Relaxed structures: bilayer LuBiTe3

The layers stand free in vacuum.

One layer alone (1 Bi, 1 Lu and 3 Te atoms), relaxed in r2SCAN+rVV10:
5
Lattice="4.3241 0 0 -2.162 3.7448 0 0 0 32.4" pbc="T T F"
Te 2.162 1.248 17.836
Bi 0 0 19.549
Te 0 2.497 21.673
Lu 2.162 1.248 23.601
Te 0 0 25.123
